Relaxed crystal structures

Ge5TeSe4 (C2/m), relaxed in r2SCAN:
{"group": "C2/m", "cell": {"a": 13.344, "b": 4.028, "c": 9.889, "beta": 119.41}, "sites": [["Ge", "2a", 0, 0, 0], ["Ge", "4i", 0.2057, 0, 0.8047], ["Ge", "4i", 0.4012, 0, 0.6166], ["Te", "2c", 0, 0, 0.5], ["Se", "4i", 0.2017, 0, 0.2914], ["Se", "4i", 0.406, 0, 0.1058]]}

Ge5TeSe4 (Cm), relaxed in r2SCAN:
{"group": "Cm", "cell": {"a": 13.476, "b": 3.978, "c": 10.924, "beta": 122.15}, "sites": [["Ge", "2a", 0, 0, 0.03], ["Ge", "2a", 0.2048, 0, 0.8332], ["Ge", "2a", 0.7937, 0, 0.2173], ["Ge", "2a", 0.404, 0, 0.6397], ["Ge", "2a", 0.6147, 0, 0.4372], ["Te", "2a", 0.0011, 0, 0.4936], ["Se", "2a", 0.1989, 0, 0.2763], ["Se", "2a", 0.8042, 0, 0.6949], ["Se", "2a", 0.4034, 0, 0.0883], ["Se", "2a", 0.6018, 0, 0.8844]]}

NaGe28MoTe6Se24 (P1), relaxed in r2SCAN:
{"group": "P1", "cell": {"a": 13.2, "b": 12.882, "c": 9.828, "alpha": 89.52, "beta": 117.49, "gamma": 89.67}, "sites": [["Mo", "1a", 0.9849, 0.0004, 0.9795], ["Ge", "1a", 0.1742, 0.031, 0.7684], ["Ge", "1a", 0.7797, 0.0293, 0.1682], ["Ge", "1a", 0.389, 0.0279, 0.5992], ["Ge", "1a", 0.5785, 0.0198, 0.3504], ["Te", "1a", 0.9794, 0.0003, 0.471], ["Se", "1a", 0.1716, 0.0018, 0.2489], ["Se", "1a", 0.7989, -0.0094, 0.7074], ["Se", "1a", 0.3916, -0.0052, 0.0882], ["Se", "1a", 0.5694, 0.0004, 0.8662], ["Ge", "1a", 0.4947, 0.1935, -0.0033], ["Ge", "1a", 0.7005, 0.189, 0.8021], ["Ge", "1a", 0.2942, 0.1995, 0.1912], ["Ge", "1a", 0.8905, 0.1856, 0.6075], ["Ge", "1a", 0.1058, 0.1917, 0.3958], ["Te", "1a", 0.4878, 0.1673, 0.4773], ["Se", "1a", 0.6796, 0.1605, 0.2592], ["Se", "1a", 0.277, 0.1651, 0.6763], ["Se", "1a", 0.8865, 0.1452, 0.0687], ["Se", "1a", 0.0674, 0.1484, 0.8693], ["Ge", "1a", 0.014, 0.3634, 0.0279], ["Ge", "1a", 0.2108, 0.3602, 0.8249], ["Ge", "1a", 0.8145, 0.3746, 0.2174], ["Ge", "1a", 0.4068, 0.3551, 0.6298], ["Ge", "1a", 0.6253, 0.3606, 0.4263], ["Te", "1a", 0, 0.3328, 0.5061], ["Se", "1a", 0.1984, 0.3311, 0.2934], ["Se", "1a", 0.7938, 0.3251, 0.7012], ["Se", "1a", 0.3995, 0.3291, 0.0995], ["Se", "1a", 0.5897, 0.3235, 0.8916], ["Na", "1a", 0.5109, 0.5089, 0.0211], ["Ge", "1a", 0.7258, 0.5399, 0.8452], ["Ge", "1a", 0.3239, 0.5393, 0.2353], ["Ge", "1a", 0.922, 0.5241, 0.6505], ["Ge", "1a", 0.123, 0.5237, 0.4268], ["Te", "1a", 0.519, 0.5006, 0.5321], ["Se", "1a", 0.7208, 0.5058, 0.3171], ["Se", "1a", 0.3046, 0.4904, 0.7225], ["Se", "1a", 0.9254, 0.5038, 0.1328], ["Se", "1a", 0.1082, 0.4945, 0.9197], ["Ge", "1a", 1.0039, 0.7004, 1.0048], ["Ge", "1a", 0.2055, 0.699, 0.8159], ["Ge", "1a", 0.7831, 0.6787, 0.2037], ["Ge", "1a", 0.3958, 0.6913, 0.6132], ["Ge", "1a", 0.5958, 0.6896, 0.3925], ["Te", "1a", 0.0171, 0.6687, 0.5294], ["Se", "1a", 0.2237, 0.6652, 0.3398], ["Se", "1a", 0.8228, 0.669, 0.7423], ["Se", "1a", 0.4164, 0.6719, 0.1377], ["Se", "1a", 0.6225, 0.669, 0.9287], ["Ge", "1a", 0.484, 0.8589, 0.9806], ["Ge", "1a", 0.6861, 0.8625, 0.7936], ["Ge", "1a", 0.2864, 0.8632, 0.1816], ["Ge", "1a", 0.8775, 0.8527, 0.5823], ["Ge", "1a", 0.091, 0.8631, 0.3627], ["Te", "1a", 0.4976, 0.8366, 0.5049], ["Se", "1a", 0.7019, 0.8234, 0.3072], ["Se", "1a", 0.301, 0.8282, 0.7166], ["Se", "1a", 0.9153, 0.8434, 0.0975], ["Se", "1a", 0.097, 0.8417, 0.9072]]}

MgGe28MoTe6Se24 (P1), relaxed in r2SCAN:
{"group": "P1", "cell": {"a": 13.082, "b": 12.953, "c": 9.85, "alpha": 89.92, "beta": 117.38, "gamma": 89.81}, "sites": [["Mo", "1a", 0.9834, 1.0014, 0.9763], ["Ge", "1a", 0.1743, 0.0309, 0.7682], ["Ge", "1a", 0.7783, 0.0296, 0.1678], ["Ge", "1a", 0.3861, 0.0285, 0.5978], ["Ge", "1a", 0.5772, 0.0206, 0.3467], ["Te", "1a", 0.9779, -0.0006, 0.4685], ["Se", "1a", 0.1723, 0.0026, 0.2452], ["Se", "1a", 0.7948, 0.9923, 0.7061], ["Se", "1a", 0.3901, 0.996, 0.083], ["Se", "1a", 0.5667, 0.0014, 0.8622], ["Ge", "1a", 0.4962, 0.1987, 1.0004], ["Ge", "1a", 0.7046, 0.1874, 0.8085], ["Ge", "1a", 0.2961, 0.2007, 0.1921], ["Ge", "1a", 0.8918, 0.1854, 0.6058], ["Ge", "1a", 0.1064, 0.1928, 0.4007], ["Te", "1a", 0.4884, 0.1682, 0.477], ["Se", "1a", 0.6803, 0.1627, 0.2608], ["Se", "1a", 0.2779, 0.1655, 0.6775], ["Se", "1a", 0.8861, 0.1464, 0.0698], ["Se", "1a", 0.0682, 0.1487, 0.8678], ["Ge", "1a", 0.0183, 0.361, 0.0328], ["Ge", "1a", 0.218, 0.3642, 0.8351], ["Ge", "1a", 0.8188, 0.3696, 0.2175], ["Ge", "1a", 0.4099, 0.3598, 0.6449], ["Ge", "1a", 0.6227, 0.3512, 0.4341], ["Te", "1a", 0.0015, 0.3348, 0.5103], ["Se", "1a", 0.2002, 0.3291, 0.2956], ["Se", "1a", 0.7949, 0.3214, 0.7037], ["Se", "1a", 0.4051, 0.3364, 0.1058], ["Se", "1a", 0.5928, 0.3311, 0.9025], ["Mg", "1a", 0.5152, 0.515, 0.0276], ["Ge", "1a", 0.7204, 0.5356, 0.8358], ["Ge", "1a", 0.3225, 0.5341, 0.2347], ["Ge", "1a", 0.9247, 0.5236, 0.6585], ["Ge", "1a", 0.1154, 0.5265, 0.4109], ["Te", "1a", 0.5211, 0.4991, 0.5379], ["Se", "1a", 0.7101, 0.501, 0.296], ["Se", "1a", 0.3233, 0.4975, 0.7562], ["Se", "1a", 0.9349, 0.5029, 0.1436], ["Se", "1a", 0.1104, 0.4972, 0.925], ["Ge", "1a", 0.0021, 0.7039, 0.0033], ["Ge", "1a", 0.2066, 0.697, 0.8106], ["Ge", "1a", 0.7825, 0.6722, 0.2021], ["Ge", "1a", 0.3928, 0.6917, 0.6057], ["Ge", "1a", 0.6011, 0.6871, 0.3979], ["Te", "1a", 0.0142, 0.667, 0.5282], ["Se", "1a", 0.2205, 0.6651, 0.3299], ["Se", "1a", 0.8198, 0.6672, 0.742], ["Se", "1a", 0.423, 0.6582, 0.1381], ["Se", "1a", 0.6138, 0.6568, 0.9268], ["Ge", "1a", 0.4831, 0.8601, 0.9754], ["Ge", "1a", 0.6833, 0.8655, 0.7874], ["Ge", "1a", 0.282, 0.8663, 0.1735], ["Ge", "1a", 0.8762, 0.8519, 0.5781], ["Ge", "1a", 0.0894, 0.8641, 0.3574], ["Te", "1a", 0.4955, 0.8363, 0.4975], ["Se", "1a", 0.7018, 0.8189, 0.3045], ["Se", "1a", 0.3001, 0.8283, 0.7109], ["Se", "1a", 0.912, 0.8469, 0.0934], ["Se", "1a", 0.0929, 0.8435, 0.9016]]}

Ge39TcTe8Se32 (P1), relaxed in r2SCAN:
{"group": "P1", "cell": {"a": 13.139, "b": 17.448, "c": 9.836, "alpha": 91.7, "beta": 116.88, "gamma": 91.18}, "sites": [["Tc", "1a", 0.9778, 0.0002, 0.9705], ["Ge", "1a", 0.1681, 0.0163, 0.7581], ["Ge", "1a", 0.7721, 0.0154, 0.1592], ["Ge", "1a", 0.3781, 0.0109, 0.5856], ["Ge", "1a", 0.5697, 0.0047, 0.3421], ["Te", "1a", 0.9737, -0.0087, 0.464], ["Se", "1a", 0.1667, -0.0118, 0.2432], ["Se", "1a", 0.7891, -0.0181, 0.6972], ["Se", "1a", 0.3836, -0.0124, 0.0799], ["Se", "1a", 0.562, -0.007, 0.8558], ["Ge", "1a", 0.5029, 0.1399, 0.0064], ["Ge", "1a", 0.7081, 0.136, 0.8206], ["Ge", "1a", 0.305, 0.143, 0.208], ["Ge", "1a", 0.8968, 0.1328, 0.6208], ["Ge", "1a", 0.1087, 0.1354, 0.4021], ["Te", "1a", 0.492, 0.1128, 0.4867], ["Se", "1a", 0.6783, 0.1097, 0.2645], ["Se", "1a", 0.2777, 0.1133, 0.6756], ["Se", "1a", 0.8845, 0.1079, 0.0839], ["Se", "1a", 0.0757, 0.1086, 0.8687], ["Ge", "1a", -0.0099, 0.2611, -0.0075], ["Ge", "1a", 0.1892, 0.2645, 0.7935], ["Ge", "1a", 0.7899, 0.2612, 0.184], ["Ge", "1a", 0.3852, 0.2593, 0.595], ["Ge", "1a", 0.599, 0.2615, 0.3822], ["Te", "1a", -0.0003, 0.2395, 0.5077], ["Se", "1a", 0.215, 0.2395, 0.3211], ["Se", "1a", 0.8099, 0.2356, 0.7308], ["Se", "1a", 0.4162, 0.2405, 0.1256], ["Se", "1a", 0.6072, 0.2362, 0.9144], ["Ge", "1a", 0.5253, 0.3897, 0.035], ["Ge", "1a", 0.7246, 0.3898, 0.8457], ["Ge", "1a", 0.3244, 0.3934, 0.2363], ["Ge", "1a", 0.9136, 0.3859, 0.6465], ["Ge", "1a", 0.1251, 0.3843, 0.4324], ["Te", "1a", 0.5098, 0.3663, 0.5163], ["Se", "1a", 0.7004, 0.3628, 0.2923], ["Se", "1a", 0.2935, 0.361, 0.7008], ["Se", "1a", 0.903, 0.36, 0.1083], ["Se", "1a", 0.0922, 0.3614, 0.8992], ["Ge", "1a", 0.0099, 0.5127, 0.0174], ["Ge", "1a", 0.2097, 0.5169, 0.8255], ["Ge", "1a", 0.8106, 0.5147, 0.2147], ["Ge", "1a", 0.4007, 0.511, 0.6212], ["Ge", "1a", 0.6132, 0.5117, 0.4081], ["Te", "1a", 0.0205, 0.4919, 0.5405], ["Se", "1a", 0.2314, 0.4888, 0.3497], ["Se", "1a", 0.8283, 0.4892, 0.758], ["Se", "1a", 0.4353, 0.4901, 0.1499], ["Se", "1a", 0.629, 0.4895, 0.9459], ["Ge", "1a", 0.498, 0.6366, -0.0015], ["Ge", "1a", 0.7016, 0.6426, 0.8116], ["Ge", "1a", 0.2992, 0.6375, 0.1995], ["Ge", "1a", 0.89, 0.6367, 0.6019], ["Ge", "1a", 0.1012, 0.6336, 0.3928], ["Te", "1a", 0.5122, 0.6174, 0.5242], ["Se", "1a", 0.7191, 0.6148, 0.324], ["Se", "1a", 0.3126, 0.615, 0.7337], ["Se", "1a", 0.9208, 0.6128, 0.1301], ["Se", "1a", 0.1128, 0.6137, 0.927], ["Ge", "1a", 0.9858, 0.764, 0.9779], ["Ge", "1a", 0.1887, 0.7652, 0.7941], ["Ge", "1a", 0.7858, 0.7619, 0.1799], ["Ge", "1a", 0.3784, 0.7583, 0.584], ["Ge", "1a", 0.5905, 0.7567, 0.3759], ["Te", "1a", 0.0019, 0.7421, 0.506], ["Se", "1a", 0.2077, 0.7358, 0.3097], ["Se", "1a", 0.8018, 0.7415, 0.7157], ["Se", "1a", 0.4092, 0.7351, 0.1135], ["Se", "1a", 0.602, 0.7388, 0.9118], ["Ge", "1a", 0.4722, 0.8894, 0.9604], ["Ge", "1a", 0.6718, 0.8911, 0.7737], ["Ge", "1a", 0.2703, 0.8896, 0.1596], ["Ge", "1a", 0.8685, 0.882, 0.57], ["Ge", "1a", 0.0795, 0.8869, 0.3507], ["Te", "1a", 0.4877, 0.8651, 0.4845], ["Se", "1a", 0.6972, 0.8585, 0.2945], ["Se", "1a", 0.2912, 0.8612, 0.7015], ["Se", "1a", 0.8986, 0.864, 0.0917], ["Se", "1a", 0.085, 0.8682, 0.8893]]}

CaGe38TcTe8Se32 (P1), relaxed in r2SCAN:
{"group": "P1", "cell": {"a": 13.15, "b": 13.093, "c": 13.291, "alpha": 90.37, "beta": 66.07, "gamma": 79.45}, "sites": [["Tc", "1a", -0.0018, 0.9913, 1.0031], ["Ge", "1a", 0.0146, 0.4038, 0.8071], ["Ge", "1a", 0.0086, 0.7843, 0.5815], ["Ge", "1a", 0.0206, 0.2101, 0.4054], ["Ge", "1a", 0.0162, 0.599, 0.1986], ["Se", "1a", 0.9785, 0.1872, 0.9357], ["Se", "1a", 0.9857, 0.5856, 0.7357], ["Te", "1a", 0.985, 0.985, 0.5126], ["Se", "1a", 0.9934, 0.3948, 0.3314], ["Se", "1a", 0.9871, 0.7827, 0.1212], ["Ge", "1a", 0.9985, 0.2814, 0.0935], ["Ge", "1a", 0.0168, 0.6926, 0.8843], ["Ge", "1a", 0.0199, 0.0944, 0.6766], ["Ge", "1a", 0.0213, 0.4944, 0.4837], ["Ge", "1a", 0.013, 0.8855, 0.2775], ["Se", "1a", 0.9836, 0.0631, 0.2004], ["Te", "1a", 0.9826, 0.4834, 0.0198], ["Se", "1a", 0.9919, 0.8847, 0.8291], ["Se", "1a", 0.9898, 0.2759, 0.6024], ["Se", "1a", 0.9901, 0.6813, 0.4147], ["Ge", "1a", 0.261, 0.1799, 0.7945], ["Ge", "1a", 0.2574, 0.5714, 0.5915], ["Ge", "1a", 0.2654, 0.9831, 0.4021], ["Ge", "1a", 0.2624, 0.3769, 0.1956], ["Ge", "1a", 0.2632, 0.7717, 0.9984], ["Se", "1a", 0.2318, 0.9517, 0.9211], ["Se", "1a", 0.2327, 0.3625, 0.72], ["Te", "1a", 0.2393, 0.7566, 0.4948], ["Se", "1a", 0.2401, 0.1661, 0.3164], ["Se", "1a", 0.2325, 0.5543, 0.108], ["Ge", "1a", 0.2548, 0.0556, 0.0773], ["Ge", "1a", 0.267, 0.4666, 0.8668], ["Ca", "1a", 0.2462, 0.8658, 0.7051], ["Ge", "1a", 0.2655, 0.2714, 0.4674], ["Ge", "1a", 0.2571, 0.6591, 0.2658], ["Te", "1a", 0.2333, 0.2552, 0.0034], ["Se", "1a", 0.2375, 0.6518, 0.785], ["Se", "1a", 0.2345, 0.0588, 0.5918], ["Se", "1a", 0.2398, 0.4563, 0.391], ["Se", "1a", 0.232, 0.8462, 0.1919], ["Ge", "1a", 0.5192, 0.8958, 0.8097], ["Ge", "1a", 0.5044, 0.3057, 0.6104], ["Ge", "1a", 0.5237, 0.7132, 0.4045], ["Ge", "1a", 0.516, 0.1036, 0.2124], ["Ge", "1a", 0.5108, 0.5019, 0.0089], ["Se", "1a", 0.4781, 0.135, 0.7109], ["Te", "1a", 0.4937, 0.5217, 0.4932], ["Se", "1a", 0.4865, 0.936, 0.3098], ["Se", "1a", 0.4817, 0.3304, 0.1023], ["Se", "1a", 0.4862, 0.73, 0.9103], ["Ge", "1a", 0.5155, 0.1997, 0.8775], ["Ge", "1a", 0.5199, 0.5903, 0.6788], ["Ge", "1a", 0.5167, 0.9897, 0.4851], ["Ge", "1a", 0.5099, 0.39, 0.2789], ["Ge", "1a", 0.5005, 0.7906, 0.0885], ["Te", "1a", 0.4911, 0.0216, 0.9936], ["Se", "1a", 0.4873, 0.4223, 0.778], ["Se", "1a", 0.4958, 0.8192, 0.5778], ["Se", "1a", 0.4851, 0.2264, 0.3839], ["Se", "1a", 0.4771, 0.6182, 0.1822], ["Ge", "1a", 0.7499, 0.0284, 0.6279], ["Ge", "1a", 0.7728, 0.4386, 0.4143], ["Ge", "1a", 0.7667, 0.8298, 0.2239], ["Ge", "1a", 0.7611, 0.2265, 0.0235], ["Ge", "1a", 0.7656, 0.6232, 0.825], ["Se", "1a", 0.738, 0.856, 0.7283], ["Te", "1a", 0.74, 0.2493, 0.5096], ["Se", "1a", 0.7444, 0.6618, 0.3231], ["Se", "1a", 0.7413, 0.0518, 0.1168], ["Se", "1a", 0.7325, 0.4566, 0.9288], ["Ge", "1a", 0.767, 0.9265, 0.8965], ["Ge", "1a", 0.7697, 0.3158, 0.6932], ["Ge", "1a", 0.7648, 0.7229, 0.4996], ["Ge", "1a", 0.7673, 0.1128, 0.2945], ["Ge", "1a", 0.7456, 0.5177, 0.1063], ["Se", "1a", 0.7358, 0.1488, 0.791], ["Se", "1a", 0.7385, 0.5477, 0.5911], ["Se", "1a", 0.737, 0.9483, 0.3983], ["Se", "1a", 0.7284, 0.3432, 0.1969], ["Te", "1a", 0.737, 0.7478, 0.0088]]}

Ge5TeSe4 (C2/m), relaxed in HSEsol:
{"group": "C2/m", "cell": {"a": 13.177, "b": 3.984, "c": 9.752, "beta": 119.44}, "sites": [["Ge", "2a", 0, 0, 0], ["Ge", "4i", 0.2054, 0, 0.8067], ["Ge", "4i", 0.398, 0, 0.612], ["Te", "2c", 0, 0, 0.5], ["Se", "4i", 0.203, 0, 0.2931], ["Se", "4i", 0.4059, 0, 0.1056]]}

CaGe38TcTe8Se32 (P1), relaxed in r2SCAN:
{"group": "P1", "cell": {"a": 12.356, "b": 14.624, "c": 12.257, "alpha": 81.57, "beta": 74.27, "gamma": 77.85}, "sites": [["Ca", "1a", 0.9658, 1.0038, -0.0378], ["Ge", "1a", -0.0161, 0.4237, 0.7978], ["Ge", "1a", -0.0097, 0.8179, 0.5991], ["Ge", "1a", -0.0125, 0.2269, 0.4018], ["Ge", "1a", -0.0238, 0.6237, 0.2009], ["Se", "1a", 0.9412, 0.2105, 0.9324], ["Se", "1a", 0.9566, 0.6029, 0.737], ["Te", "1a", 0.9596, 1.008, 0.5285], ["Se", "1a", 0.9628, 0.4054, 0.3401], ["Se", "1a", 0.9478, 0.8069, 0.1417], ["Ge", "1a", 1.0052, 0.2537, 0.0924], ["Ge", "1a", 0.0332, 0.66, 0.8832], ["Ge", "1a", 0.0354, 0.0744, 0.6853], ["Ge", "1a", 0.0333, 0.4703, 0.4849], ["Ge", "1a", 0.0315, 0.8683, 0.2799], ["Se", "1a", 0.9965, 0.0335, 0.1865], ["Te", "1a", 0.9903, 0.4446, 0.0158], ["Se", "1a", 0.0057, 0.8368, 0.8028], ["Se", "1a", 0.9905, 0.2446, 0.6069], ["Se", "1a", 0.9931, 0.6416, 0.3999], ["Ge", "1a", 0.2214, 0.2079, 0.7821], ["Ge", "1a", 0.2243, 0.6031, 0.5792], ["Ge", "1a", 0.2395, 1.0093, 0.3872], ["Ge", "1a", 0.2275, 0.4093, 0.1829], ["Ge", "1a", 0.25, 0.7982, 0.9648], ["Se", "1a", 0.2346, 0.974, 0.878], ["Se", "1a", 0.2027, 0.387, 0.7187], ["Te", "1a", 0.2121, 0.7873, 0.4971], ["Se", "1a", 0.2048, 0.1919, 0.3163], ["Se", "1a", 0.1923, 0.589, 0.113], ["Ge", "1a", 0.2631, 0.0304, 0.0555], ["Ge", "1a", 0.2699, 0.4519, 0.8652], ["Tc", "1a", 0.3959, 0.9868, 0.6838], ["Ge", "1a", 0.2719, 0.2508, 0.4666], ["Ge", "1a", 0.2607, 0.6511, 0.2619], ["Te", "1a", 0.2369, 0.2224, -0.0046], ["Se", "1a", 0.2433, 0.6223, 0.7764], ["Se", "1a", 0.2406, 0.0477, 0.5793], ["Se", "1a", 0.2431, 0.4302, 0.3791], ["Se", "1a", 0.2406, 0.8234, 0.1695], ["Ge", "1a", 0.5153, 0.9133, 0.8091], ["Ge", "1a", 0.4726, 0.3584, 0.5876], ["Ge", "1a", 0.4786, 0.7518, 0.4194], ["Ge", "1a", 0.4905, 0.1268, 0.2039], ["Ge", "1a", 0.4808, 0.5276, -0.0031], ["Se", "1a", 0.4368, 0.145, 0.7066], ["Te", "1a", 0.4601, 0.5582, 0.4921], ["Se", "1a", 0.4586, 0.9683, 0.3228], ["Se", "1a", 0.4486, 0.3677, 0.1037], ["Se", "1a", 0.4704, 0.7588, 0.9063], ["Ge", "1a", 0.514, 0.1705, 0.8739], ["Ge", "1a", 0.5299, 0.5672, 0.6857], ["Ge", "1a", 0.5309, 0.9645, 0.4974], ["Ge", "1a", 0.5171, 0.3718, 0.2802], ["Ge", "1a", 0.5159, 0.7674, 0.0948], ["Te", "1a", 0.5012, -0.0017, 0.9926], ["Se", "1a", 0.4884, 0.4019, 0.7715], ["Se", "1a", 0.4915, 0.8098, 0.5977], ["Se", "1a", 0.4888, 0.2063, 0.373], ["Se", "1a", 0.48, 0.6024, 0.1715], ["Ge", "1a", 0.7279, 0.0434, 0.6264], ["Ge", "1a", 0.7461, 0.456, 0.4095], ["Ge", "1a", 0.7311, 0.8489, 0.2291], ["Ge", "1a", 0.7282, 0.2452, 0.0163], ["Ge", "1a", 0.7394, 0.6393, 0.8194], ["Se", "1a", 0.724, 0.8747, 0.7338], ["Te", "1a", 0.7, 0.2824, 0.5151], ["Se", "1a", 0.7004, 0.6939, 0.3424], ["Se", "1a", 0.7098, 0.0822, 0.132], ["Se", "1a", 0.7, 0.4799, 0.9266], ["Ge", "1a", 0.7942, 0.8835, 0.9044], ["Ge", "1a", 0.7752, 0.288, 0.7059], ["Ge", "1a", 0.7822, 0.6896, 0.5127], ["Ge", "1a", 0.7926, 0.091, 0.2984], ["Ge", "1a", 0.7575, 0.4884, 0.1079], ["Se", "1a", 0.7355, 0.1226, 0.7933], ["Se", "1a", 0.745, 0.5203, 0.5922], ["Se", "1a", 0.7391, 0.9287, 0.4033], ["Se", "1a", 0.7306, 0.3202, 0.1903], ["Te", "1a", 0.7507, 0.7127, 0.0112]]}
